Relaxed structures: Hf2CS2

In Hf2CS2, every Hf atom was replaced by Ti, Zr or Sn. Each began in the structure of Hf2CS2, and the atoms and the lattice relaxed within its symmetry.

Hf2CS2 (I4/mmm), unstable to distortion according to a learned potential, relaxed in r2SCAN+D3(BJ) (VASP):
{"group": "I4/mmm", "cell": {"a": 4.323, "c": 10.862}, "sites": [["C", "2b", 0, 0, 0.5], ["Hf", "4c", 0, 0.5, 0], ["S", "4e", 0, 0, 0.1443]]}

Ti2CS2 (I4/mmm), unstable to distortion according to a learned potential, relaxed in r2SCAN+D3(BJ) (VASP) (doubtful):
{"group": "I4/mmm", "cell": {"a": 4.048, "c": 10.65}, "sites": [["C", "2b", 0, 0, 0.5], ["S", "4e", 0, 0, 0.1435], ["Ti", "4c", 0, 0.5, 0]]}

Zr2CS2 (I4/mmm), unstable to distortion according to a learned potential, relaxed in r2SCAN+D3(BJ) (VASP) (doubtful):
{"group": "I4/mmm", "cell": {"a": 4.393, "c": 10.737}, "sites": [["C", "2b", 0, 0, 0.5], ["S", "4e", 0, 0, 0.146], ["Zr", "4c", 0, 0.5, 0]]}

Sn2CS2 (I4/mmm), unstable to distortion according to a learned potential, relaxed in PBE+D3(BJ) (VASP):
{"group": "I4/mmm", "cell": {"a": 4.781, "c": 7.813}, "sites": [["C", "2b", 0, 0, 0.5], ["S", "4e", 0, 0, 0.1981], ["Sn", "4c", 0, 0.5, 0]]}

Ti2CS2 (I4/mmm), held on the lattice of Hf2CS2, relaxed in r2SCAN+D3(BJ) (VASP):
{"group": "I4/mmm", "cell": {"a": 4.323, "c": 10.863}, "sites": [["C", "2b", 0, 0, 0.5], ["S", "4e", 0, 0, 0.1362], ["Ti", "4c", 0, 0.5, 0]]}
